Relaxed crystal structures

WMoB (Fmmm), relaxed in r2SCAN:
{"group": "Fmmm", "cell": {"a": 4.753, "b": 7.809, "c": 7.889}, "sites": [["W", "8i", 0, 0, 0.1693], ["Mo", "8h", 0, 0.3293, 0], ["B", "8f", 0.25, 0.25, 0.25]]}

WMoB (Fmmm), relaxed in PBEsol:
{"group": "Fmmm", "cell": {"a": 4.739, "b": 7.773, "c": 7.848}, "sites": [["W", "8i", 0, 0, 0.1692], ["Mo", "8h", 0, 0.3294, 0], ["B", "8f", 0.25, 0.25, 0.25]]}

ZrWMo (Imma), relaxed in r2SCAN:
{"group": "Imma", "cell": {"a": 5.357, "b": 5.403, "c": 7.612}, "sites": [["Zr", "4e", 0, 0.25, 0.6248], ["W", "4a", 0, 0, 0], ["Mo", "4c", 0.25, 0.25, 0.25]]}

W2Mo3Si3 (Ibam), relaxed in r2SCAN:
{"group": "Ibam", "cell": {"a": 9.631, "b": 9.648, "c": 4.896}, "sites": [["W", "8j", 0.2239, 0.4247, 0], ["Mo", "4a", 0, 0, 0.25], ["Mo", "8j", 0.0779, 0.7234, 0], ["Si", "4b", 0.5, 0, 0.25], ["Si", "8j", 0.166, 0.1683, 0]]}

WMo3 (Ibam), relaxed in r2SCAN:
{"group": "Ibam", "cell": {"a": 10.117, "b": 10.249, "c": 4.962}, "sites": [["W", "8j", 0.2376, 0.4364, 0], ["Mo", "4a", 0, 0, 0.25], ["Mo", "8j", 0.0619, 0.7366, 0], ["Mo", "4b", 0.5, 0, 0.25], ["Mo", "8j", 0.1861, 0.1835, 0]]}

WMo (Cmmm), relaxed in r2SCAN:
{"group": "Cmmm", "cell": {"a": 3.159, "b": 4.47, "c": 4.467}, "sites": [["W", "2a", 0, 0, 0], ["Mo", "2c", 0.5, 0, 0.5]]}

VW2Mo2 (C2/m), relaxed in r2SCAN:
{"group": "C2/m", "cell": {"a": 12.87, "b": 4.409, "c": 2.717, "beta": 98.16}, "sites": [["V", "2a", 0, 0, 0], ["W", "4i", 0.1981, 0, 0.7944], ["Mo", "4i", 0.4015, 0, 0.6022]]}

W3Mo4 (I4/mmm), relaxed in r2SCAN:
{"group": "I4/mmm", "cell": {"a": 3.157, "c": 22.122}, "sites": [["W", "2a", 0, 0, 0], ["W", "4e", 0, 0, 0.2859], ["Mo", "4e", 0, 0, 0.1427], ["Mo", "4e", 0, 0, 0.4286]]}

WMo2 (Fmmm), relaxed in r2SCAN:
{"group": "Fmmm", "cell": {"a": 3.157, "b": 4.466, "c": 13.39}, "sites": [["W", "4a", 0, 0, 0], ["Mo", "8i", 0, 0, 0.3332]]}

NbWMo (Fmm2), relaxed in r2SCAN:
{"group": "Fmm2", "cell": {"a": 3.196, "b": 4.538, "c": 13.569}, "sites": [["Nb", "4a", 0, 0, 0], ["W", "4a", 0, 0, 0.3299], ["Mo", "4a", 0, 0, 0.6694]]}

NbW2Mo8 (C2/m), relaxed in r2SCAN:
{"group": "C2/m", "cell": {"a": 13.053, "b": 4.479, "c": 6.897, "beta": 120.03}, "sites": [["Nb", "2a", 0, 0, 0], ["W", "4i", 0.2722, 0, 0.364], ["Mo", "4i", 0.091, 0, 0.4558], ["Mo", "4i", 0.1829, 0, 0.9075], ["Mo", "4i", 0.362, 0, 0.817], ["Mo", "4i", 0.4549, 0, 0.2744]]}
